Relaxed structures: P42/mnm MgF2(110) on P-3m1 ZrSe2(0001)

5 cells of MgF2(110) on 8 of ZrSe2(0001), with [1-10] along [1-100]; the film is strained by +1.4% and +0.3% in the plane and +0.0% along its normal. The learned potential PET-MAD placed the film on the substrate, for up to three pairs of terminations. DFT then relaxed up to 6 Å on each side of the interface, with the rest of the substrate held and the rest of the film rigid, and the same atoms of each slab alone.

The interface (120 F, 60 Mg, 64 Se and 32 Zr atoms), relaxed in r2SCAN+rVV10:
276
Lattice="0 6.5747 0 -15.1836 0 0 0 0 56" pbc="T T F"
Se -13.284 1.095 6.577
Se -9.488 1.095 6.577
Se -5.692 1.095 6.577
Se -1.897 1.095 6.577
Se -11.386 4.383 6.577
Se -7.59 4.383 6.577
Se -3.795 4.383 6.577
Se 0.001 4.383 6.577
Zr -13.291 3.279 8.139
Zr -9.495 3.279 8.139
Zr -5.699 3.279 8.139
Zr -1.903 3.279 8.139
Zr -11.393 6.566 8.139
Zr -7.597 6.566 8.139
Zr -3.801 6.566 8.139
Zr -0.005 6.566 8.139
Se -11.389 2.193 9.697
Se -7.593 2.193 9.697
Se -3.797 2.193 9.697
Se -0.002 2.193 9.697
Se -13.287 5.48 9.697
Se -9.491 5.48 9.697
Se -5.695 5.48 9.697
Se -1.899 5.48 9.697
Se -13.286 1.096 12.715
Se -9.49 1.096 12.715
Se -5.694 1.096 12.715
Se -1.898 1.096 12.715
Se -11.388 4.383 12.715
Se -7.592 4.383 12.715
Se -3.796 4.383 12.715
Se 0 4.383 12.715
Zr -11.388 0 14.283
Zr -7.592 0 14.283
Zr -3.796 0 14.283
Zr 0 0 14.283
Zr -13.286 3.287 14.283
Zr -9.49 3.287 14.283
Zr -5.694 3.287 14.283
Zr -1.898 3.287 14.283
Se -11.388 2.192 15.851
Se -7.592 2.192 15.851
Se -3.796 2.192 15.851
Se 0 2.192 15.851
Se -13.286 5.479 15.851
Se -9.49 5.479 15.851
Se -5.694 5.479 15.851
Se -1.898 5.479 15.851
Se -13.286 1.096 18.908
Se -9.49 1.096 18.908
Se -5.694 1.096 18.908
Se -1.898 1.096 18.908
Se -11.388 4.383 18.908
Se -7.592 4.383 18.908
Se -3.796 4.383 18.908
Se 0 4.383 18.908
Zr -11.388 0 20.475
Zr -7.592 0 20.475
Zr -3.796 0 20.475
Zr 0 0 20.475
Zr -13.286 3.287 20.475
Zr -9.49 3.287 20.475
Zr -5.694 3.287 20.475
Zr -1.898 3.287 20.475
Se -11.388 2.192 22.043
Se -7.592 2.192 22.043
Se -3.796 2.192 22.043
Se 0 2.192 22.043
Se -13.286 5.479 22.043
Se -9.49 5.479 22.043
Se -5.694 5.479 22.043
Se -1.898 5.479 22.043
Se -5.699 1.097 25.049
Se -1.902 1.093 25.048
Se -13.291 1.098 25.052
Se -9.495 1.103 25.053
Se -11.393 4.35 25.08
Se -7.598 4.348 25.078
Se -3.801 4.34 25.072
Se -0.005 4.342 25.074
Zr -3.8 6.547 26.592
Zr -0.008 6.548 26.595
Zr -11.394 6.559 26.598
Zr -7.595 6.557 26.597
Zr -13.292 3.267 26.655
Zr -9.495 3.271 26.659
Zr -5.698 3.265 26.653
Zr -1.903 3.26 26.651
Se -3.802 2.144 28.2
Se -0.005 2.147 28.202
Se -11.392 2.158 28.204
Se -7.597 2.156 28.203
Se -13.297 5.486 28.175
Se -9.493 5.497 28.174
Se -5.692 5.482 28.173
Se -1.905 5.472 28.175
F -9.571 3.799 30.628
F -12.603 3.854 30.625
F -6.538 3.878 30.624
F -3.501 3.981 30.61
F -0.454 3.967 30.612
F -1.978 1.872 31.732
Mg -5.015 3.912 31.749
Mg -1.978 3.923 31.74
F -11.087 5.939 31.735
F -8.054 5.941 31.742
F -11.089 1.846 31.822
F -8.05 1.848 31.815
F -14.126 1.861 31.774
F -5.014 1.864 31.762
Mg -14.125 3.908 31.751
Mg -11.088 3.887 31.759
Mg -8.053 3.89 31.758
F -14.121 5.954 31.776
F -5.018 5.957 31.784
F -1.978 5.965 31.799
Mg -12.606 0.613 31.936
Mg -9.57 0.607 31.936
Mg -6.534 0.616 31.935
Mg -3.497 0.627 31.929
Mg -0.459 0.625 31.93
F -12.608 3.915 33.149
F -6.532 3.91 33.148
F -3.494 3.889 33.141
F -0.463 3.892 33.142
F -9.57 3.926 33.15
F -12.607 0.606 33.863
F -9.57 0.596 33.863
F -6.533 0.61 33.862
F -3.496 0.629 33.858
F -0.461 0.626 33.859
F -14.123 2.598 35.132
F -11.087 2.598 35.129
F -8.053 2.598 35.129
F -5.016 2.599 35.134
F -1.978 2.599 35.137
Mg -12.607 3.904 35.106
Mg -9.57 3.905 35.108
Mg -6.533 3.903 35.106
Mg -3.496 3.9 35.102
Mg -0.461 3.901 35.102
F -14.129 5.205 35.134
F -11.09 5.205 35.144
F -8.049 5.205 35.143
F -5.011 5.206 35.133
F -1.979 5.206 35.129
Mg -14.126 0.615 35.155
Mg -11.089 0.614 35.156
Mg -8.051 0.614 35.156
Mg -5.014 0.615 35.155
Mg -1.978 0.615 35.154
F -12.607 0.615 36.415
F -9.57 0.615 36.415
F -6.533 0.615 36.415
F -3.497 0.615 36.415
F -0.46 0.615 36.415
F -12.607 3.902 37.105
F -9.57 3.902 37.105
F -6.533 3.902 37.105
F -3.497 3.902 37.105
F -0.46 3.902 37.105
Mg -12.607 0.615 38.381
Mg -9.57 0.615 38.381
Mg -6.533 0.615 38.381
Mg -3.497 0.615 38.381
Mg -0.46 0.615 38.381
F -14.125 1.911 38.381
F -11.088 1.911 38.381
F -8.052 1.911 38.381
F -5.015 1.911 38.381
F -1.978 1.911 38.381
Mg -14.125 3.902 38.381
Mg -11.088 3.902 38.381
Mg -8.052 3.902 38.381
Mg -5.015 3.902 38.381
Mg -1.978 3.902 38.381
F -14.125 5.894 38.381
F -11.088 5.894 38.381
F -8.052 5.894 38.381
F -5.015 5.894 38.381
F -1.978 5.894 38.381
F -12.607 3.902 39.657
F -9.57 3.902 39.657
F -6.533 3.902 39.657
F -3.497 3.902 39.657
F -0.46 3.902 39.657
F -12.607 0.615 40.347
F -9.57 0.615 40.347
F -6.533 0.615 40.347
F -3.497 0.615 40.347
F -0.46 0.615 40.347
Mg -14.125 0.615 41.623
Mg -11.088 0.615 41.623
Mg -8.052 0.615 41.623
Mg -5.015 0.615 41.623
Mg -1.978 0.615 41.623
F -14.125 2.606 41.623
F -11.088 2.606 41.623
F -8.052 2.606 41.623
F -5.015 2.606 41.623
F -1.978 2.606 41.623
Mg -12.607 3.902 41.623
Mg -9.57 3.902 41.623
Mg -6.533 3.902 41.623
Mg -3.497 3.902 41.623
Mg -0.46 3.902 41.623
F -14.125 5.198 41.623
F -11.088 5.198 41.623
F -8.052 5.198 41.623
F -5.015 5.198 41.623
F -1.978 5.198 41.623
F -12.607 0.615 42.899
F -9.57 0.615 42.899
F -6.533 0.615 42.899
F -3.497 0.615 42.899
F -0.46 0.615 42.899
F -12.607 3.902 43.588
F -9.57 3.902 43.588
F -6.533 3.902 43.588
F -3.497 3.902 43.588
F -0.46 3.902 43.588
Mg -14.125 3.904 44.836
Mg -11.088 3.904 44.836
Mg -8.052 3.904 44.836
Mg -5.015 3.904 44.836
Mg -1.978 3.904 44.836
Mg -12.606 0.615 44.911
Mg -9.57 0.615 44.911
Mg -6.533 0.615 44.911
Mg -3.496 0.615 44.911
Mg -0.46 0.615 44.911
F -14.124 1.92 44.877
F -11.088 1.92 44.877
F -8.051 1.92 44.877
F -5.014 1.92 44.877
F -1.978 1.92 44.877
F -14.124 5.887 44.876
F -11.087 5.887 44.876
F -8.051 5.887 44.876
F -5.014 5.887 44.876
F -1.977 5.887 44.876
F -12.607 3.906 46.129
F -9.57 3.906 46.129
F -6.533 3.906 46.129
F -3.497 3.906 46.129
F -0.46 3.906 46.129
F -12.609 0.612 46.882
F -9.573 0.612 46.882
F -6.536 0.612 46.882
F -3.499 0.612 46.882
F -0.463 0.612 46.882
Mg -12.605 3.903 48.038
Mg -9.568 3.903 48.038
Mg -6.531 3.903 48.038
Mg -3.494 3.903 48.038
Mg -0.458 3.903 48.038
F -14.123 2.667 48.244
F -11.086 2.667 48.244
F -8.049 2.667 48.244
F -5.013 2.667 48.244
F -1.976 2.667 48.244
F -14.123 5.139 48.249
F -11.086 5.139 48.249
F -8.049 5.139 48.249
F -5.012 5.139 48.249
F -1.976 5.139 48.249
Mg -14.128 0.616 48.282
Mg -11.091 0.616 48.282
Mg -8.054 0.616 48.282
Mg -5.018 0.616 48.282
Mg -1.981 0.616 48.282
F -12.61 0.618 49.428
F -9.574 0.618 49.428
F -6.537 0.618 49.428
F -3.5 0.618 49.428
F -0.464 0.618 49.428

The strained slab of P42/mnm MgF2(110) alone (120 F and 60 Mg atoms), relaxed in r2SCAN+rVV10:
180
Lattice="0 6.5747 0 -15.1836 0 0 0 0 32" pbc="T T F"
F -12.607 3.901 6.576
F -9.571 3.901 6.575
F -6.534 3.901 6.575
F -3.497 3.901 6.575
F -0.461 3.901 6.576
Mg -14.126 3.9 7.706
Mg -11.089 3.9 7.706
Mg -8.052 3.9 7.706
Mg -5.016 3.9 7.706
Mg -1.979 3.9 7.706
F -1.978 1.85 7.764
F -14.125 1.85 7.765
F -11.089 1.85 7.765
F -8.052 1.85 7.765
F -5.015 1.85 7.764
F -14.126 5.95 7.766
F -11.089 5.951 7.766
F -8.052 5.95 7.766
F -5.015 5.95 7.767
F -1.979 5.95 7.767
Mg -12.607 0.613 7.959
Mg -9.57 0.613 7.958
Mg -6.534 0.613 7.958
Mg -3.497 0.613 7.959
Mg -0.46 0.613 7.959
F -12.607 3.9 9.123
F -9.57 3.901 9.123
F -6.534 3.9 9.123
F -3.497 3.901 9.123
F -0.461 3.901 9.123
F -12.607 0.613 9.873
F -9.57 0.613 9.873
F -6.534 0.613 9.873
F -3.497 0.613 9.873
F -0.46 0.613 9.873
F -14.125 2.597 11.131
F -11.089 2.597 11.13
F -8.052 2.597 11.13
F -5.015 2.597 11.13
F -1.978 2.597 11.131
Mg -12.607 3.9 11.091
Mg -9.57 3.9 11.091
Mg -6.534 3.9 11.091
Mg -3.497 3.9 11.091
Mg -0.46 3.9 11.091
F -14.126 5.204 11.13
F -11.089 5.204 11.129
F -8.052 5.204 11.129
F -5.015 5.204 11.129
F -1.979 5.204 11.128
Mg -14.125 0.613 11.165
Mg -11.089 0.613 11.165
Mg -8.052 0.613 11.165
Mg -5.015 0.613 11.165
Mg -1.978 0.613 11.165
F -12.607 0.612 12.415
F -9.57 0.612 12.415
F -6.534 0.612 12.415
F -3.497 0.612 12.415
F -0.46 0.612 12.415
F -12.607 3.9 13.104
F -9.57 3.9 13.104
F -6.534 3.9 13.104
F -3.497 3.9 13.104
F -0.46 3.9 13.104
Mg -12.607 0.613 14.38
Mg -9.57 0.613 14.38
Mg -6.534 0.613 14.38
Mg -3.497 0.613 14.38
Mg -0.46 0.613 14.38
F -14.125 1.908 14.381
F -11.089 1.908 14.381
F -8.052 1.908 14.381
F -5.015 1.908 14.381
F -1.979 1.908 14.381
Mg -14.125 3.9 14.38
Mg -11.089 3.9 14.38
Mg -8.052 3.9 14.38
Mg -5.015 3.9 14.38
Mg -1.978 3.9 14.38
F -14.125 5.892 14.38
F -11.089 5.892 14.38
F -8.052 5.892 14.38
F -5.015 5.892 14.38
F -1.978 5.892 14.38
F -12.607 3.9 15.657
F -9.57 3.9 15.657
F -6.534 3.9 15.657
F -3.497 3.9 15.657
F -0.46 3.9 15.657
F -12.607 0.613 16.346
F -9.57 0.613 16.346
F -6.534 0.613 16.346
F -3.497 0.613 16.346
F -0.46 0.613 16.346
Mg -14.125 0.613 17.622
Mg -11.089 0.613 17.622
Mg -8.052 0.613 17.622
Mg -5.015 0.613 17.622
Mg -1.978 0.613 17.622
F -14.125 2.604 17.622
F -11.089 2.604 17.622
F -8.052 2.604 17.622
F -5.015 2.604 17.622
F -1.978 2.604 17.622
Mg -12.607 3.9 17.622
Mg -9.57 3.9 17.622
Mg -6.534 3.9 17.622
Mg -3.497 3.9 17.622
Mg -0.46 3.9 17.622
F -14.125 5.196 17.622
F -11.089 5.196 17.622
F -8.052 5.196 17.622
F -5.015 5.196 17.622
F -1.979 5.196 17.622
F -12.607 0.612 18.898
F -9.57 0.612 18.898
F -6.534 0.612 18.898
F -3.497 0.612 18.898
F -0.46 0.612 18.898
F -12.607 3.9 19.588
F -9.57 3.9 19.588
F -6.534 3.9 19.588
F -3.497 3.9 19.588
F -0.46 3.9 19.588
Mg -14.125 3.902 20.835
Mg -11.089 3.902 20.835
Mg -8.052 3.902 20.835
Mg -5.015 3.902 20.835
Mg -1.978 3.902 20.835
Mg -12.607 0.613 20.91
Mg -9.57 0.613 20.91
Mg -6.533 0.613 20.91
Mg -3.497 0.613 20.91
Mg -0.46 0.613 20.91
F -14.125 1.918 20.877
F -11.088 1.918 20.877
F -8.051 1.918 20.877
F -5.015 1.918 20.877
F -1.978 1.918 20.877
F -14.124 5.885 20.875
F -11.088 5.885 20.875
F -8.051 5.885 20.875
F -5.014 5.885 20.875
F -1.977 5.885 20.875
F -12.607 3.904 22.128
F -9.57 3.904 22.128
F -6.534 3.904 22.128
F -3.497 3.904 22.128
F -0.46 3.904 22.128
F -12.61 0.61 22.881
F -9.573 0.61 22.881
F -6.536 0.61 22.881
F -3.5 0.61 22.881
F -0.463 0.61 22.881
Mg -12.605 3.901 24.038
Mg -9.568 3.901 24.038
Mg -6.531 3.901 24.038
Mg -3.495 3.901 24.038
Mg -0.458 3.901 24.038
F -14.123 2.664 24.243
F -11.086 2.664 24.243
F -8.05 2.664 24.243
F -5.013 2.664 24.243
F -1.976 2.664 24.243
F -14.123 5.137 24.248
F -11.086 5.137 24.248
F -8.049 5.137 24.248
F -5.013 5.137 24.248
F -1.976 5.137 24.248
Mg -14.128 0.613 24.281
Mg -11.091 0.613 24.281
Mg -8.054 0.613 24.281
Mg -5.018 0.613 24.281
Mg -1.981 0.613 24.281
F -12.611 0.616 25.428
F -9.574 0.616 25.428
F -6.537 0.616 25.428
F -3.501 0.616 25.428
F -0.464 0.616 25.428
